Relaxed structures: Pb3TaTi2O9

In Pb3TaTi2O9, every Ti atom was replaced by Zr, Sn or Hf. Each began in the structure of Pb3TaTi2O9, and the atoms and the lattice relaxed within its symmetry.

Pb3TaTi2O9 (P-3m1), relaxed in PBEsol (VASP):
{"group": "P-3m1", "cell": {"a": 5.604, "c": 6.886}, "sites": [["O", "3e", 0, 0.5, 0], ["O", "6i", 0.1667, 0.3334, 0.6689], ["Pb", "1a", 0, 0, 0], ["Pb", "2d", "1/3", "2/3", 0.3113], ["Ta", "1b", 0, 0, 0.5], ["Ti", "2d", "1/3", "2/3", 0.8352]]}

Pb3TaZr2O9 (P-3m1), unstable to distortion according to a learned potential, relaxed in PBEsol (VASP):
{"group": "P-3m1", "cell": {"a": 5.814, "c": 7.131}, "sites": [["O", "3e", 0, 0.5, 0], ["O", "6i", 0.161, 0.322, 0.6627], ["Pb", "1a", 0, 0, 0], ["Pb", "2d", "1/3", "2/3", 0.3088], ["Ta", "1b", 0, 0, 0.5], ["Zr", "2d", "1/3", "2/3", 0.8249]]}

Pb3TaSn2O9 (P-3m1), unstable to distortion according to a learned potential, relaxed in PBEsol (VASP):
{"group": "P-3m1", "cell": {"a": 5.817, "c": 7.077}, "sites": [["O", "3e", 0, 0.5, 0], ["O", "6i", 0.16, 0.32, 0.6634], ["Pb", "1a", 0, 0, 0], ["Pb", "2d", "1/3", "2/3", 0.2946], ["Sn", "2d", "1/3", "2/3", 0.8219], ["Ta", "1b", 0, 0, 0.5]]}

Pb3TaHf2O9 (P-3m1), relaxed in PBEsol (VASP):
{"group": "P-3m1", "cell": {"a": 5.786, "c": 7.072}, "sites": [["Hf", "2d", "1/3", "2/3", 0.8302], ["O", "3e", 0, 0.5, 0], ["O", "6i", 0.1631, 0.3262, 0.6623], ["Pb", "1a", 0, 0, 0], ["Pb", "2d", "1/3", "2/3", 0.3235], ["Ta", "1b", 0, 0, 0.5]]}

Pb3TaZr2O9 (P-3m1), held on the lattice of Pb3TaTi2O9, relaxed in r2SCAN (VASP):
{"group": "P-3m1", "cell": {"a": 5.631, "c": 6.916}, "sites": [["O", "3e", 0, 0.5, 0], ["O", "6i", 0.1624, 0.3248, 0.6621], ["Pb", "1a", 0, 0, 0], ["Pb", "2d", "1/3", "2/3", 0.3213], ["Ta", "1b", 0, 0, 0.5], ["Zr", "2d", "1/3", "2/3", 0.8278]]}

Pb3TaZr2O9 (P-3m1), held on the lattice of Pb3TaTi2O9, relaxed in PBEsol (VASP):
{"group": "P-3m1", "cell": {"a": 5.604, "c": 6.886}, "sites": [["O", "3e", 0, 0.5, 0], ["O", "6i", 0.1626, 0.3253, 0.6622], ["Pb", "1a", 0, 0, 0], ["Pb", "2d", "1/3", "2/3", 0.3213], ["Ta", "1b", 0, 0, 0.5], ["Zr", "2d", "1/3", "2/3", 0.8279]]}
